Relaxed surfaces of PbO2 (P42/mnm)

Miller indices refer to the conventional cell with roughly a = 5.0 Å, c = 3.4 Å. A slab's termination, or an adsorbate's site, needn't be the most stable one. Unless it was free, the lattice is the bulk crystal's, which may come from another functional.

A (110) slab with CO added as an adsorbate (CO17Pb8), relaxed in RPBE with the first 12 atoms held:
26
Lattice="6.8988 0 0 0 7.296 0 0 0 20.8587" pbc="T T F"
O 0 0 5.799
O 3.449 0 5.799
Pb 1.725 0 7.057
Pb 5.174 0 7.057
O 1.725 2.297 7.216
O 5.174 2.297 7.216
O 1.725 4.999 7.216
O 5.174 4.999 7.216
Pb 0 3.648 7.616
Pb 3.449 3.648 7.616
O 0 0 8.595
O 3.449 0 8.595
O -0.001 3.65 9.764
O 3.449 3.651 9.763
Pb 3.448 0 10.735
Pb 6.898 0.001 10.758
O 1.728 1.354 11.135
O 5.169 1.354 11.134
O 1.728 5.944 11.139
O 5.169 5.945 11.139
Pb 1.724 3.649 11.298
Pb 5.172 3.649 11.297
O 3.449 3.648 12.562
O 6.897 3.647 12.56
C 6.855 0.009 14.189
O 6.811 0.015 15.326

A (110) slab with H added as an adsorbate (HO16Pb8), relaxed in RPBE with the first 12 atoms held:
25
Lattice="6.8988 0 0 0 7.296 0 0 0 20.8587" pbc="T T F"
O 0 0 5.799
O 3.449 0 5.799
Pb 1.725 0 7.057
Pb 5.174 0 7.057
O 1.725 2.297 7.216
O 5.174 2.297 7.216
O 1.725 4.999 7.216
O 5.174 4.999 7.216
Pb 0 3.648 7.616
Pb 3.449 3.648 7.616
O 0 0 8.595
O 3.449 0 8.595
O 3.45 3.615 9.748
O 0 3.638 9.859
Pb 0 7.268 10.737
Pb 3.45 7.291 10.76
O 1.7 1.354 11.238
O 5.2 1.354 11.238
O 1.715 5.899 11.175
O 5.184 5.9 11.176
Pb 1.773 3.636 11.267
Pb 5.126 3.636 11.267
O 3.449 3.625 12.591
O 0.002 3.711 12.75
H 0.005 2.925 13.327

A (110) slab with H added as an adsorbate (HO16Pb8), relaxed in RPBE with the first 12 atoms held:
25
Lattice="6.8988 0 0 0 7.296 0 0 0 20.8587" pbc="T T F"
O 0 0 5.799
O 3.449 0 5.799
Pb 1.725 0 7.057
Pb 5.174 0 7.057
O 1.725 2.297 7.216
O 5.174 2.297 7.216
O 1.725 4.999 7.216
O 5.174 4.999 7.216
Pb 0 3.648 7.616
Pb 3.449 3.648 7.616
O 0 0 8.595
O 3.449 0 8.595
O 3.448 3.648 9.747
O 0.001 3.648 9.877
Pb 6.898 0 10.741
Pb 3.449 0 10.751
O 1.715 1.373 11.195
O 5.182 1.373 11.195
O 1.715 5.923 11.195
O 5.182 5.923 11.195
Pb 1.781 3.648 11.27
Pb 5.118 3.648 11.267
O 3.452 3.648 12.603
O 6.896 3.648 12.677
H 6.887 3.648 13.647
